Relaxed point defects in SnS4Cs4 (P-43n)

Each is one defect in a periodic cell, named by the atoms that it adds and removes. Nearby atoms may have rearranged, and its site needn't be the most stable one. Unless it was free, the lattice is the bulk crystal's, which may come from another functional.

One S vacancy (Cs32S31Sn8, charge +2), relaxed in r2SCAN+rVV10:
71
Lattice="13.9672 0 0 0 13.9672 0 0 0 13.9672" pbc="T T T"
Sn 0.021 0.005 0.002
Sn 3.495 6.978 0.015
Sn 10.481 6.988 0.029
Cs 4.858 1.923 1.142
Cs 9.113 12.039 1.158
S 1.397 1.388 1.391
S 4.792 5.477 1.36
S 9.184 8.475 1.383
S 12.596 12.599 1.38
S 11.795 5.62 1.509
S 2.154 8.289 1.508
Cs 1.123 4.802 1.811
Cs 11.729 2.144 2.026
Cs 12.802 9.145 1.951
Cs 8.144 5.052 2.109
Cs 5.844 8.932 2.117
Cs 2.171 11.758 2.085
S 8.31 1.503 2.193
S 5.609 12.483 2.199
Sn 6.972 13.964 3.496
Cs 2.041 0.984 4.744
S 5.505 1.356 4.832
Cs 4.998 4.798 4.752
Cs 9.103 9.186 4.827
S 8.484 12.643 4.812
Cs 12.029 12.776 4.803
Cs 11.626 5.901 4.981
Cs 2.242 8.304 5.001
S 12.724 2.423 5.358
S 12.636 9.094 5.512
S 8.323 5.565 5.627
S 5.616 8.366 5.573
S 1.479 11.755 5.629
Cs 8.951 2.129 5.786
Cs 5.082 11.819 5.839
Sn 6.952 6.986 6.994
Sn 13.965 10.436 6.987
Sn 13.683 3.243 7.286
Cs 5.172 2.146 8.149
S 1.687 2.384 8.11
Cs 8.873 11.768 8.127
S 5.517 5.605 8.328
S 12.487 11.779 8.317
S 12.615 4.921 8.441
S 8.34 8.333 8.392
S 1.352 9.128 8.47
Cs 11.748 8.256 8.984
S 8.441 1.378 9.109
Cs 2.191 5.907 9.126
Cs 1.965 12.783 9.126
Cs 9.048 4.845 9.195
Cs 4.844 9.177 9.158
S 5.507 12.62 9.175
Cs 11.743 0.856 9.431
Sn 7.012 13.964 10.471
S 8.438 12.515 11.738
S 5.67 1.486 11.786
Cs 2.221 2.138 11.836
Cs 5.832 5.05 11.838
Cs 8.132 8.934 11.856
Cs 11.843 11.691 11.922
Cs 12.779 4.853 12.065
Cs 1.176 9.147 12.058
S 2.154 5.603 12.527
S 11.824 8.297 12.503
S 12.61 1.423 12.609
S 9.17 5.507 12.635
S 4.779 8.456 12.607
S 1.393 12.613 12.557
Cs 9.087 1.961 12.84
Cs 4.869 12.028 12.807

One S vacancy (Cs32S31Sn8, charge -2), loosely relaxed in r2SCAN+rVV10:
71
Lattice="13.9672 0 0 0 13.9672 0 0 0 13.9672" pbc="T T T"
Sn 10.435 6.982 0.035
Sn 3.516 6.965 0.094
Cs 4.852 1.816 1.129
Cs 9.139 11.949 1.123
S 12.575 12.589 1.335
S 1.383 1.351 1.376
S 9.097 8.427 1.406
S 11.762 5.622 1.502
S 4.805 5.123 1.686
Cs 1.194 4.846 1.776
S 2.006 8.375 1.818
Cs 12.735 9.138 2.017
Cs 11.845 2.178 2.093
Cs 5.696 8.781 2.069
Cs 2.187 11.735 2.11
S 8.403 1.393 2.188
Cs 8.107 4.97 2.166
S 5.702 12.385 2.239
Sn 7.032 13.911 3.519
Cs 1.926 1.029 4.842
Cs 9.064 9.125 4.815
S 8.53 12.58 4.85
Cs 12.069 12.881 4.793
S 5.547 1.278 4.851
Cs 4.788 4.72 4.947
Cs 11.604 5.804 5.067
Cs 2.108 8.031 5.16
S 12.62 2.294 5.467
S 5.582 8.336 5.59
S 12.547 9.122 5.586
S 1.486 11.706 5.632
S 8.247 5.504 5.667
Cs 9.054 2.109 5.801
Cs 5.06 11.771 5.823
Sn 0.237 3.851 6.67
Sn 6.926 6.978 7.029
Sn 13.921 10.471 7.02
S 1.581 2.294 8.135
Cs 5.101 2.209 8.16
Cs 8.969 11.805 8.171
S 8.392 8.357 8.326
S 12.478 11.907 8.278
S 12.58 4.794 8.362
S 5.541 5.662 8.462
S 1.259 9.195 8.57
Cs 12.228 1.37 8.933
Cs 11.826 8.081 9.005
S 8.585 1.343 9.118
Cs 2.069 5.826 9.107
Cs 4.772 9.213 9.133
S 5.548 12.696 9.116
Cs 1.956 12.88 9.112
Cs 9.108 4.821 9.202
Sn 7.05 0.052 10.443
S 5.739 1.593 11.726
Cs 2.193 2.15 11.714
Cs 11.866 11.808 11.734
Cs 8.129 8.961 11.813
S 8.389 12.535 11.773
Cs 12.7 4.827 11.95
Cs 5.678 5.213 11.985
Cs 1.253 9.027 12.219
S 1.986 5.448 12.411
S 4.862 8.83 12.428
S 12.62 1.352 12.507
S 11.75 8.361 12.543
S 9.106 5.514 12.643
S 1.394 12.558 12.551
Cs 9.185 1.969 12.807
Cs 4.875 12.147 12.812
Sn 0.025 13.955 13.927

One S vacancy (Cs32S31Sn8, charge +1, atomic moments summing to 0.5 μB), relaxed in r2SCAN+rVV10:
71
Lattice="13.9672 0 0 0 13.9672 0 0 0 13.9672" pbc="T T T"
Sn 3.492 6.979 0.034
Sn 10.477 7 0.028
Cs 4.848 1.916 1.132
Cs 9.14 12.037 1.16
S 1.401 1.377 1.392
S 4.796 5.477 1.372
S 9.165 8.48 1.382
S 12.603 12.59 1.37
S 11.775 5.633 1.52
S 2.154 8.295 1.526
Cs 1.105 4.794 1.827
Cs 12.796 9.152 1.966
Cs 11.761 2.135 2.081
Cs 8.147 5.04 2.118
Cs 5.84 8.938 2.129
Cs 2.182 11.779 2.113
S 8.318 1.499 2.176
S 5.634 12.48 2.185
Sn 6.982 0.004 3.491
Cs 1.946 0.994 4.833
S 5.492 1.347 4.816
Cs 4.952 4.783 4.778
Cs 9.118 9.173 4.841
S 8.483 12.637 4.811
Cs 12.042 12.802 4.822
Cs 2.211 8.219 5.045
Cs 11.613 5.831 5.053
S 12.603 2.297 5.479
S 12.625 9.079 5.525
S 8.281 5.563 5.622
S 5.61 8.383 5.577
S 1.493 11.699 5.619
Cs 8.97 2.122 5.814
Cs 5.08 11.83 5.84
Sn 0.004 3.607 6.964
Sn 6.937 6.996 7.002
Sn 13.954 10.426 6.999
Cs 8.929 11.797 8.15
Cs 5.124 2.14 8.156
S 1.577 2.282 8.215
S 5.49 5.626 8.336
S 12.493 11.796 8.311
S 8.336 8.342 8.39
S 12.536 4.775 8.499
S 1.341 9.119 8.488
Cs 11.779 8.149 8.976
Cs 12.05 1.158 9.124
S 8.513 1.33 9.146
Cs 2.113 5.84 9.132
Cs 1.952 12.806 9.115
Cs 9.051 4.818 9.182
Cs 4.817 9.173 9.167
S 5.514 12.621 9.169
Sn 7.018 13.964 10.472
S 5.676 1.501 11.775
Cs 2.197 2.135 11.789
Cs 5.825 5.057 11.83
Cs 8.14 8.934 11.845
Cs 11.822 11.805 11.811
S 8.361 12.481 11.791
Cs 12.762 4.836 12.049
Cs 1.158 9.151 12.069
S 2.154 5.606 12.546
S 11.802 8.34 12.514
S 12.62 1.387 12.564
S 9.16 5.515 12.64
S 4.785 8.459 12.633
S 1.416 12.598 12.573
Cs 9.145 1.939 12.805
Cs 4.868 12.034 12.804
Sn 0.026 0.003 13.96

One Sn vacancy (Cs32S32Sn7, charge -4), relaxed in r2SCAN+rVV10:
71
Lattice="13.9672 0 0 0 13.9672 0 0 0 13.9672" pbc="T T T"
Sn 10.483 6.983 0.005
Cs 4.831 1.828 1.122
Cs 9.066 11.939 1.098
S 1.304 1.464 1.318
S 9.122 8.455 1.323
Cs 1.66 5.319 1.41
S 12.486 12.671 1.415
S 11.846 5.665 1.473
S 5.002 4.991 1.703
Cs 5.321 8.391 1.66
S 1.985 8.691 1.987
Cs 12.777 9.195 1.992
Cs 11.915 2.303 2.121
S 8.425 1.391 2.239
Cs 8.176 4.994 2.205
Cs 2.17 11.878 2.234
S 5.715 12.39 2.257
Sn 7.027 13.909 3.545
Cs 1.971 1.231 4.708
Cs 9.027 9.106 4.684
Cs 12.005 12.785 4.809
S 5.542 1.244 4.911
Cs 4.811 4.752 4.891
S 8.517 12.576 4.884
Cs 11.871 5.888 4.952
Cs 2.146 8.108 5.152
S 1.259 4.728 5.392
S 5.671 8.303 5.534
S 12.429 2.095 5.59
S 12.521 9.223 5.594
S 8.454 5.559 5.689
S 1.436 11.897 5.737
Cs 8.942 2.17 5.8
Cs 5.01 11.696 5.755
Sn 13.919 3.441 6.917
Sn 7.023 6.984 6.991
Sn 13.921 10.53 7.04
S 1.44 2.08 8.22
Cs 5.013 2.27 8.212
Cs 8.942 11.802 8.164
S 8.464 8.408 8.283
S 12.519 4.746 8.366
S 12.431 11.871 8.373
S 5.679 5.666 8.459
S 1.267 9.243 8.559
Cs 2.145 5.863 8.804
Cs 11.885 8.086 9.014
Cs 12.007 1.183 9.147
S 8.516 1.394 9.079
Cs 4.815 9.224 9.085
S 5.543 12.726 9.058
Cs 9.035 4.862 9.29
Cs 1.968 12.743 9.251
Sn 7.029 0.061 10.423
S 5.719 1.582 11.712
Cs 2.17 2.099 11.727
S 8.431 12.58 11.726
Cs 8.19 8.973 11.76
Cs 11.922 11.664 11.842
Cs 12.771 4.776 11.97
S 1.979 5.287 11.972
Cs 5.322 5.564 12.294
S 5.016 8.971 12.269
S 12.49 1.304 12.538
S 11.845 8.3 12.499
Cs 1.674 8.647 12.555
S 1.308 12.513 12.644
S 9.116 5.514 12.655
Cs 4.837 12.138 12.845
Cs 9.069 2.03 12.868
Sn 13.924 0.004 13.963

One Sn vacancy (Cs32S32Sn7, charge -3, atomic moments summing to 0.6 μB), relaxed in r2SCAN+rVV10:
71
Lattice="13.9672 0 0 0 13.9672 0 0 0 13.9672" pbc="T T T"
Sn 10.481 6.984 0.002
Cs 4.834 1.836 1.128
Cs 9.083 11.958 1.114
S 1.323 1.465 1.316
S 9.119 8.455 1.322
S 12.517 12.657 1.418
Cs 1.569 5.257 1.48
S 11.843 5.664 1.472
S 4.955 5.06 1.663
Cs 5.415 8.459 1.729
S 2.031 8.648 1.919
Cs 12.784 9.186 1.989
Cs 11.914 2.282 2.128
S 8.408 1.414 2.228
Cs 8.17 4.997 2.197
Cs 2.17 11.88 2.227
S 5.706 12.4 2.238
Sn 7.021 13.918 3.533
Cs 1.957 1.219 4.728
Cs 9.033 9.114 4.703
Cs 12.005 12.795 4.82
S 5.534 1.264 4.885
Cs 4.811 4.757 4.896
S 8.509 12.58 4.867
Cs 11.858 5.873 4.974
Cs 2.145 8.116 5.144
S 1.27 4.749 5.409
S 5.655 8.303 5.527
S 12.439 2.114 5.595
S 12.539 9.213 5.57
S 8.426 5.558 5.672
S 1.445 11.872 5.717
Cs 8.943 2.16 5.81
Cs 5.022 11.717 5.766
Sn 13.925 3.452 6.929
Sn 7.011 6.985 6.987
Sn 13.926 10.519 7.031
S 1.448 2.103 8.243
Cs 5.025 2.251 8.198
Cs 8.944 11.809 8.154
S 8.433 8.409 8.297
S 12.54 4.757 8.393
S 12.439 11.854 8.369
S 5.661 5.665 8.452
S 1.275 9.224 8.548
Cs 2.148 5.857 8.811
Cs 11.867 8.1 8.993
Cs 12.006 1.174 9.139
S 8.509 1.389 9.097
Cs 4.813 9.215 9.074
S 5.534 12.705 9.082
Cs 1.956 12.754 9.231
Cs 9.038 4.855 9.265
Sn 7.023 0.051 10.433
S 5.709 1.569 11.73
Cs 2.171 2.095 11.736
S 8.41 12.555 11.738
Cs 8.175 8.97 11.771
Cs 11.915 11.687 11.836
Cs 12.783 4.787 11.977
S 2.031 5.331 12.043
Cs 5.421 5.496 12.236
S 4.959 8.9 12.309
S 12.521 1.318 12.538
S 11.842 8.304 12.497
Cs 1.568 8.719 12.489
S 9.119 5.513 12.65
S 1.325 12.51 12.644
Cs 4.836 12.13 12.838
Cs 9.086 2.008 12.853
Sn 13.937 0.004 13.963

One interstitial S atom (Cs32S33Sn8, charge -2), relaxed in r2SCAN+rVV10:
73
Lattice="13.9672 0 0 0 13.9672 0 0 0 13.9672" pbc="T T T"
Sn 10.435 6.897 0.048
Sn 3.534 7.067 0.047
S 6.985 13.935 0.743
S 1.391 1.376 1.133
Cs 4.631 2.12 1.133
Cs 9.357 11.825 1.148
S 12.583 12.599 1.14
S 4.902 5.682 1.428
S 9.067 8.275 1.436
S 11.904 5.667 1.487
S 2.069 8.298 1.488
Cs 1.259 4.821 1.931
Cs 12.714 9.144 1.932
Cs 12.162 2.273 2.08
Cs 1.806 11.691 2.076
Cs 8.163 4.597 2.297
Cs 5.806 9.389 2.291
S 9.284 1.249 2.895
S 4.668 12.731 2.914
Sn 6.985 13.962 3.153
S 5.907 1.819 4.464
S 8.062 12.147 4.473
Cs 2.34 1.006 4.592
Cs 11.629 12.96 4.598
Cs 4.849 4.973 4.844
Cs 9.117 8.993 4.85
Cs 11.817 5.708 5.023
Cs 2.15 8.259 5.025
S 12.65 2.161 5.544
S 1.413 4.917 5.455
S 12.553 9.05 5.454
S 1.315 11.805 5.543
S 8.394 5.622 5.759
S 5.574 8.348 5.754
Cs 8.983 2.195 5.957
Cs 4.985 11.775 5.968
Sn 0.154 3.462 6.889
Sn 13.812 10.504 6.889
Sn 6.982 6.985 7.133
Cs 5.239 2.137 7.937
Cs 8.724 11.829 7.941
S 1.703 2.184 8.188
S 12.262 11.781 8.186
S 12.742 4.731 8.44
S 1.222 9.235 8.441
S 5.623 5.589 8.518
S 8.337 8.378 8.524
Cs 2.178 5.895 8.889
Cs 11.784 8.07 8.889
Cs 12.061 1.166 8.958
Cs 1.902 12.801 8.956
S 8.547 1.258 9.181
Cs 9.169 4.715 9.247
Cs 4.794 9.25 9.245
S 5.415 12.711 9.194
Sn 6.986 0.003 10.518
Cs 2.239 2.167 11.641
Cs 11.733 11.801 11.644
S 5.664 1.639 11.657
S 8.314 12.335 11.652
Cs 5.861 5.076 11.944
Cs 12.861 4.841 12.034
Cs 8.109 8.898 11.95
Cs 1.105 9.123 12.034
S 12.621 1.401 12.335
S 1.342 12.567 12.333
S 2.278 5.661 12.494
S 11.689 8.309 12.498
S 9.202 5.336 12.691
S 4.767 8.629 12.69
Cs 9.21 1.732 13.122
Cs 4.748 12.226 13.095
Sn 0.001 0.003 13.727

One interstitial S atom (Cs32S33Sn8, charge -1, atomic moments summing to 0.6 μB), loosely relaxed in r2SCAN+rVV10:
73
Lattice="13.9672 0 0 0 13.9672 0 0 0 13.9672" pbc="T T T"
Sn 10.469 6.929 0.002
S 6.804 13.662 0.923
S 1.381 1.359 1.228
Cs 4.635 2.092 1.181
Cs 9.378 11.738 1.159
S 12.58 12.592 1.254
S 4.843 5.6 1.38
S 2.104 8.297 1.444
S 9.116 8.316 1.409
S 11.904 5.685 1.459
Cs 1.232 4.833 1.936
Cs 12.768 9.124 1.923
Cs 12.119 2.299 2.1
Cs 1.865 11.697 2.079
Cs 8.159 4.952 2.227
Cs 5.8 9.047 2.183
S 4.987 12.422 2.548
S 9.049 1.641 2.73
Sn 7.175 0.127 3.267
S 5.7 1.525 4.605
S 8.316 12.417 4.596
Cs 2.097 1.097 4.698
Cs 11.847 12.926 4.692
Cs 4.875 4.89 4.843
Cs 9.119 9.087 4.849
Cs 11.818 5.757 5.014
Cs 2.176 8.227 5.012
S 12.579 9.123 5.442
S 1.413 4.864 5.465
S 12.601 2.177 5.587
S 1.393 11.816 5.557
S 8.387 5.629 5.691
S 5.609 8.399 5.68
Cs 5.049 11.944 5.808
Cs 8.988 2.192 5.979
Sn 0.1 3.495 6.936
Sn 13.881 10.506 6.907
Sn 6.991 7.009 7.062
Cs 5.167 2.139 8.028
Cs 8.807 11.847 8.024
S 1.616 2.186 8.25
S 12.361 11.814 8.216
S 12.685 4.78 8.439
S 5.62 5.605 8.431
S 1.279 9.213 8.423
S 8.359 8.389 8.456
Cs 2.179 5.879 8.91
Cs 11.804 8.118 8.884
Cs 1.928 12.799 9.011
Cs 12.047 1.185 9.054
Cs 4.804 9.244 9.145
S 8.51 1.303 9.22
Cs 9.16 4.769 9.215
S 5.455 12.684 9.155
Sn 6.973 13.959 10.521
S 5.624 1.55 11.742
Cs 2.193 2.134 11.704
Cs 11.749 11.825 11.674
S 8.308 12.373 11.72
Cs 5.851 5.04 11.869
Cs 8.107 8.893 11.882
Cs 12.822 4.816 12.014
Cs 1.114 9.118 12
S 1.313 12.58 12.409
S 12.541 1.391 12.47
S 2.217 5.595 12.482
S 11.71 8.352 12.474
S 4.765 8.51 12.591
S 9.197 5.377 12.665
Cs 4.74 12.074 12.92
Cs 9.047 1.725 13.153
Sn 13.937 0.001 13.819
Sn 3.497 7.007 13.95

One interstitial Cs atom (Cs33S32Sn8, charge +1), relaxed in r2SCAN+rVV10:
73
Lattice="13.9672 0 0 0 13.9672 0 0 0 13.9672" pbc="T T T"
Cs 6.957 0.314 0.003
Sn 3.494 7.01 0.02
S 1.307 1.391 1.429
S 4.83 5.581 1.407
S 11.773 5.621 1.436
S 9.143 8.437 1.376
Cs 9.311 11.827 1.426
S 12.587 12.574 1.371
S 2.18 8.385 1.473
Cs 4.475 2.236 1.703
Cs 1.097 4.908 1.964
Cs 12.832 9.109 1.955
Cs 11.833 2.181 2.157
Cs 8.164 5.067 2.155
Cs 5.821 8.956 2.163
Cs 2.15 11.817 2.178
S 5.609 12.519 2.309
S 8.458 1.545 2.493
Sn 7.011 0 3.667
Cs 1.895 1.118 4.912
S 5.491 1.34 4.923
Cs 4.831 4.885 4.891
Cs 9.167 9.097 4.86
S 8.467 12.536 4.889
Cs 12.033 12.83 4.858
Cs 11.819 5.823 5.02
Cs 2.149 8.152 5.035
S 1.373 4.818 5.501
S 12.611 9.148 5.496
S 12.51 2.197 5.618
S 8.365 5.628 5.6
S 5.602 8.37 5.593
S 1.467 11.775 5.628
Cs 4.985 11.76 5.826
Cs 8.998 2.235 5.869
Sn 0.002 3.526 6.983
Sn 6.986 7.01 6.987
Sn 0 10.45 6.984
Cs 4.972 2.24 8.092
Cs 8.983 11.761 8.145
S 1.462 2.198 8.347
S 12.502 11.777 8.34
S 5.603 5.631 8.373
S 8.371 8.372 8.379
S 12.598 4.819 8.466
S 1.357 9.15 8.473
Cs 11.819 8.15 8.932
S 8.491 1.338 9.049
Cs 2.147 5.823 8.951
Cs 12.077 1.122 9.056
Cs 9.137 4.879 9.082
Cs 4.801 9.097 9.105
S 5.509 12.538 9.077
Cs 1.937 12.833 9.106
Sn 6.961 0.006 10.299
S 5.508 1.557 11.457
S 8.347 12.528 11.677
Cs 2.131 2.182 11.813
Cs 5.802 5.07 11.816
Cs 8.143 8.955 11.805
Cs 11.813 11.819 11.785
Cs 12.863 4.908 12.003
Cs 1.129 9.108 12.015
Cs 9.482 2.222 12.297
S 12.66 1.394 12.536
S 2.189 5.621 12.535
S 11.78 8.386 12.496
Cs 4.648 11.815 12.524
S 9.134 5.576 12.564
S 4.82 8.435 12.59
S 1.379 12.575 12.59
Sn 10.468 7.008 13.949
Sn -0.001 13.958 13.965

One interstitial Sn atom (Cs32S32Sn9, charge +4), relaxed in r2SCAN+rVV10:
73
Lattice="13.9672 0 0 0 13.9672 0 0 0 13.9672" pbc="T T T"
Sn 3.51 7.002 0.009
S 1.306 1.418 1.419
Cs 4.391 2.427 1.378
S 11.726 5.543 1.406
S 4.885 5.674 1.446
S 9.093 8.342 1.43
S 2.231 8.456 1.413
Cs 9.556 11.591 1.398
S 12.642 12.591 1.404
S 8.205 1.313 1.625
S 5.746 12.712 1.614
Cs 1.084 4.974 1.968
Cs 12.872 9.033 1.961
Cs 11.908 2.178 2.203
Cs 8.152 5.065 2.161
Cs 5.82 8.949 2.162
Cs 2.046 11.821 2.197
Sn 6.969 0.025 3.425
S 5.514 1.397 4.586
S 8.422 12.616 4.587
Cs 1.834 1.164 4.845
Cs 4.763 5.006 4.834
Cs 9.201 8.981 4.828
Cs 12.131 12.825 4.843
Cs 11.848 5.84 5.03
Cs 2.118 8.15 5.026
S 1.355 4.796 5.486
S 12.609 9.197 5.484
S 8.35 5.581 5.612
S 5.617 8.407 5.61
S 12.456 2.181 5.66
S 1.507 11.811 5.656
Cs 9.008 2.243 6.03
Cs 4.953 11.74 6.038
Sn 0 3.517 6.984
Sn 6.983 6.995 6.988
Sn 0 10.474 6.982
Cs 4.96 2.244 7.932
Cs 9.013 11.739 7.924
S 1.513 2.177 8.303
S 12.459 11.809 8.308
S 5.617 5.581 8.362
S 8.351 8.406 8.363
S 12.615 4.792 8.488
S 1.359 9.198 8.48
Cs 2.12 5.84 8.942
Cs 11.852 8.149 8.938
Cs 12.134 1.162 9.116
Cs 9.206 5.004 9.138
Cs 4.766 8.982 9.141
Cs 1.836 12.822 9.122
S 8.452 1.389 9.373
S 5.541 12.61 9.376
Sn 6.994 0.02 10.534
Cs 2.056 2.176 11.759
Cs 5.818 5.064 11.81
Cs 8.149 8.944 11.81
Cs 11.92 11.817 11.768
Cs 12.884 4.972 12.007
Cs 1.098 9.028 12.005
S 5.757 1.312 12.332
S 8.215 12.71 12.349
S 12.656 1.414 12.542
S 9.085 5.669 12.531
S 4.876 8.337 12.537
Cs 9.572 2.422 12.576
S 2.244 5.536 12.571
S 11.739 8.451 12.552
Cs 4.407 11.584 12.568
S 1.323 12.59 12.56
Sn 6.98 0.034 13.964
Sn 13.966 0.022 13.965
Sn 10.46 7.003 13.962

One interstitial Sn atom (Cs32S32Sn9, charge +2), loosely relaxed in r2SCAN+rVV10:
73
Lattice="13.9672 0 0 0 13.9672 0 0 0 13.9672" pbc="T T T"
Sn -0.001 0.021 0.001
Sn 3.505 7.014 0.013
S 1.352 1.415 1.391
Cs 4.52 2.307 1.376
S 4.852 5.639 1.436
S 11.755 5.577 1.406
S 2.211 8.441 1.437
S 9.131 8.391 1.423
Cs 9.45 11.736 1.387
S 12.661 12.587 1.424
S 5.842 12.65 1.78
Cs 1.107 4.933 1.961
Cs 12.859 9.085 1.963
Cs 5.833 8.971 2.147
S 8.475 1.444 2.201
Cs 11.901 2.183 2.201
Cs 8.161 5.059 2.158
Cs 2.168 11.857 2.176
Sn 7.027 0.016 3.496
S 5.45 1.29 4.712
S 8.396 12.525 4.752
Cs 1.854 1.158 4.856
Cs 4.795 4.898 4.86
Cs 9.185 9.052 4.855
Cs 12.055 12.821 4.862
Cs 11.822 5.829 5.015
Cs 2.145 8.155 5.022
S 1.349 4.815 5.486
S 12.613 9.167 5.491
S 8.354 5.581 5.615
S 5.611 8.383 5.595
S 1.49 11.794 5.639
S 12.46 2.191 5.663
Cs 8.948 2.176 5.895
Cs 5.007 11.787 5.896
Sn -0.001 3.523 6.984
Sn 6.98 6.992 6.984
Sn 13.965 10.465 6.981
Cs 5.016 2.176 8.066
Cs 8.955 11.786 8.066
S 1.504 2.19 8.307
S 12.471 11.792 8.323
S 5.609 5.583 8.359
S 8.352 8.384 8.37
S 12.618 4.815 8.483
S 1.35 9.171 8.474
Cs 2.141 5.832 8.949
Cs 11.821 8.156 8.946
Cs 12.107 1.157 9.11
Cs 9.172 4.9 9.105
Cs 4.781 9.058 9.111
Cs 1.905 12.817 9.102
S 5.552 12.536 9.207
S 8.49 1.308 9.258
Sn 6.943 13.963 10.47
S 5.5 1.398 11.814
Cs 2.069 2.18 11.768
Cs 5.805 5.043 11.817
Cs 8.13 8.97 11.815
Cs 11.797 11.853 11.79
Cs 12.864 4.938 12.009
Cs 1.114 9.082 12.005
S 8.137 12.603 12.155
S 9.113 5.647 12.532
S 4.838 8.385 12.543
S 11.759 8.438 12.529
S 1.303 12.585 12.545
S 12.62 1.416 12.573
Cs 9.465 2.325 12.585
S 2.214 5.576 12.562
Cs 4.518 11.734 12.572
Sn 7.018 0.265 13.951
Sn 10.465 7.016 13.957

One interstitial Sn atom (Cs32S32Sn9, charge +3, atomic moments summing to 0.6 μB), relaxed in r2SCAN+rVV10:
73
Lattice="13.9672 0 0 0 13.9672 0 0 0 13.9672" pbc="T T T"
Sn 0.001 0.023 -0.001
Sn 3.501 7.014 0.007
S 1.331 1.422 1.402
Cs 4.456 2.363 1.378
S 11.749 5.579 1.417
S 4.862 5.655 1.431
S 2.215 8.443 1.434
S 9.114 8.379 1.417
Cs 9.498 11.676 1.391
S 12.658 12.589 1.417
S 5.812 12.724 1.658
S 8.389 1.385 1.942
Cs 1.101 4.954 1.958
Cs 12.861 9.067 1.962
Cs 11.912 2.194 2.205
Cs 8.155 5.072 2.158
Cs 5.825 8.966 2.152
Cs 2.112 11.837 2.181
Sn 7.005 0.018 3.454
S 5.481 1.323 4.657
S 8.378 12.534 4.67
Cs 1.839 1.157 4.847
Cs 4.771 4.939 4.838
Cs 9.189 9.005 4.838
Cs 12.081 12.817 4.852
Cs 11.838 5.834 5.028
Cs 2.126 8.147 5.027
S 1.341 4.802 5.481
S 12.606 9.178 5.491
S 8.357 5.571 5.612
S 5.609 8.375 5.599
S 1.49 11.799 5.639
S 12.455 2.18 5.665
Cs 8.975 2.197 5.951
Cs 4.975 11.754 5.966
Sn 13.965 3.515 6.985
Sn 6.98 6.977 6.984
Sn 13.964 10.468 6.981
Cs 4.988 2.198 8.013
Cs 8.984 11.757 7.999
S 1.508 2.18 8.306
S 12.469 11.799 8.323
S 5.606 5.57 8.358
S 8.351 8.378 8.365
S 12.621 4.803 8.488
S 1.355 9.181 8.473
Cs 2.125 5.836 8.938
Cs 11.837 8.148 8.94
Cs 12.119 1.157 9.12
Cs 9.193 4.945 9.128
Cs 4.774 9.008 9.132
Cs 1.876 12.816 9.114
S 8.463 1.341 9.318
S 5.568 12.551 9.285
Sn 6.96 0.006 10.514
Cs 2.063 2.192 11.764
Cs 5.811 5.061 11.812
Cs 8.143 8.961 11.811
Cs 11.859 11.835 11.782
Cs 12.87 4.957 12.008
Cs 1.11 9.067 12.004
S 5.588 1.336 12.082
S 8.167 12.671 12.262
S 2.219 5.58 12.548
S 9.103 5.661 12.536
S 11.756 8.443 12.533
S 12.642 1.422 12.561
Cs 9.527 2.381 12.589
S 4.859 8.373 12.55
Cs 4.471 11.675 12.57
S 1.31 12.587 12.55
Sn 7.029 0.215 13.959
Sn 10.469 7.016 13.959

One interstitial Sn atom (Cs32S32Sn9, charge +1, atomic moments summing to 0.6 μB), loosely relaxed in r2SCAN+rVV10:
73
Lattice="13.9672 0 0 0 13.9672 0 0 0 13.9672" pbc="T T T"
Sn 10.479 7.021 0.007
S 1.364 1.421 1.394
Cs 4.519 2.292 1.357
S 4.859 5.643 1.427
S 11.803 5.621 1.431
S 2.221 8.439 1.428
S 9.139 8.384 1.436
S 12.693 12.593 1.433
Cs 9.469 11.756 1.559
S 5.847 12.835 1.66
Cs 1.14 4.927 1.956
Cs 12.863 9.114 1.965
Cs 8.177 4.98 2.135
Cs 5.848 9.02 2.134
Cs 2.22 11.88 2.138
Cs 11.956 2.221 2.178
S 8.703 1.426 2.506
Sn 7.043 0.033 3.502
S 5.419 1.274 4.711
S 8.178 12.347 4.773
Cs 11.92 12.856 4.845
Cs 1.855 1.165 4.86
Cs 4.799 4.85 4.859
Cs 9.149 9.017 4.86
Cs 11.815 5.824 5.024
Cs 2.111 8.172 5.019
S 1.341 4.839 5.476
S 12.563 9.164 5.496
S 8.354 5.602 5.596
S 5.564 8.33 5.584
S 1.383 11.815 5.576
S 12.481 2.202 5.66
Cs 8.965 2.225 5.918
Cs 4.887 11.748 5.859
Sn 0.016 3.528 6.985
Sn 6.956 6.97 6.983
Sn 13.913 10.488 6.969
Cs 5.07 2.087 8.095
Cs 8.862 11.822 8.053
S 1.526 2.21 8.305
S 12.422 11.791 8.331
S 5.609 5.547 8.361
S 8.323 8.38 8.363
S 1.328 9.186 8.435
S 12.649 4.841 8.481
Cs 2.168 5.851 8.929
Cs 11.797 8.172 8.945
Cs 12.075 1.164 9.085
Cs 9.192 4.935 9.105
Cs 4.778 9.061 9.102
S 5.381 12.497 9.09
Cs 1.878 12.825 9.102
S 8.481 1.497 9.184
Sn 7.023 13.834 10.41
Cs 2.11 2.164 11.758
Cs 5.818 4.954 11.816
Cs 8.145 8.994 11.838
Cs 11.738 11.873 11.844
S 5.471 1.216 11.914
Cs 12.862 4.935 12.009
Cs 1.127 9.106 11.985
Cs 9.547 2.328 12.404
S 2.204 5.595 12.54
S 4.859 8.369 12.531
S 11.776 8.428 12.528
Cs 4.576 11.759 12.513
S 8.191 12.522 12.483
S 12.676 1.419 12.555
S 9.123 5.64 12.564
S 1.328 12.566 12.557
Sn 7.129 0.386 13.893
Sn 0.029 0.015 13.965
Sn 3.517 7.014 13.962
